Crystal record: LiFe3C (Pm-3m)

This crystal was derived from MgFe3C (Pm-3m; itself a constructed crystal) by replacing Mg by Li.

How was it computed?
VASP relaxed the cell in PBEsol, with PBE PAW potentials (Li_sv, C, Fe), a 520 eV cutoff, Gaussian smearing of 0.1 eV. A copy was also relaxed with the machine-learned potential SevenNet-l3i5 and r2SCAN (GPAW).

Computing times, on virtual CPUs of a shared Intel Xeon server
Method | k-points | One run
PBEsol (VASP) | 10×10×10 | not given
r2SCAN (GPAW) | 10×10×10 | 2.1 min on 4 CPUs
MS-PBEl (VASP) | 10×10×10 | not given
RPA@PBEsol (VASP) | n/a | not given
SevenNet-l3i5 | n/a | under 1 s on 1 CPU
PBEsol+DMFT (w2dynamics) | 18×18×18 | not given
One run is the wall time to compute the 5-atom cell from scratch, at fixed geometry with those k-points, plus any analysis of its bands, orbitals and charges, which differs between methods. The RPA's time for a cell covers about twenty starts of its program, on the primitive cell and several k-meshes, which count as one run. DMFT's k-points and times are for primitive cells, which can have fewer atoms, and one run covers its bands and all the iterations of its loop.

The formation energy's elemental references include diamond-cubic C. The density of states is a broadened average over interpolated bands, and can be 20% or more from the value at the Fermi level itself. The spins were started parallel, and another order may lie lower.

What does the calculation predict?
Property | PBEsol | SevenNet-l3i5 | r2SCAN
Formation energy (eV/atom) | 0.089 | 0.073 | n/a
Spin moment per atom (μB) | 1.00 | n/a | 1.56
Volume per atom (Å³) | 10.41 | 10.72 | n/a
Bulk modulus (GPa) | 195 | 142 | n/a
Density of states at E_F (states/eV per atom) | 0.79 | n/a | 0.78
Shear modulus (GPa) | 89 | 18 | n/a

It has no band gap in PBEsol, and the states at the Fermi level are mainly Fe d. The hybrid HSE06 in the program VASP has no result, as it failed a test of convergence. Dynamical mean-field theory (PBEsol+DMFT in w2dynamics; U = 6.6 eV and J = 0.82 eV on Fe d) describes the paramagnet at 600 K. Such results depend on U and J. The paramagnet is a metal whose quasiparticles are damped, so its mass enhancement is rough. It has a mass enhancement of 3.2 and unscreened d moments of up to 1.2 μB.

What is known of its stability?
At 0 K, PBEsol finds no imaginary vibration at the zone centre, though r2SCAN finds it unstable against strain. In PBEsol it is unstable against its elements. The RPA's numerical error is about 5 meV per atom in a crystal with a clear gap and 15 in one without (40 in a magnetic metal), or at times three times that, so it doesn't resolve smaller differences. Its formation energies count from magnetic elements whose own energies can be 0.1 to 0.2 eV per atom off. In RPA@PBEsol (VASP), at the PBEsol geometry and so with some strain energy, this crystal's formation energy from the elements is 0.152 eV/atom.

Where are the atoms?
data_LiFe3C
_symmetry_space_group_name_H-M 'Pm-3m'
_symmetry_Int_Tables_number 221
_cell_length_a 3.733
_cell_length_b 3.733
_cell_length_c 3.733
_cell_angle_alpha 90
_cell_angle_beta 90
_cell_angle_gamma 90
loop_
_atom_site_label
_atom_site_fract_x
_atom_site_fract_y
_atom_site_fract_z
C1 0.5 0.5 0.5
Li1 0 0 0
Fe1 0 0.5 0.5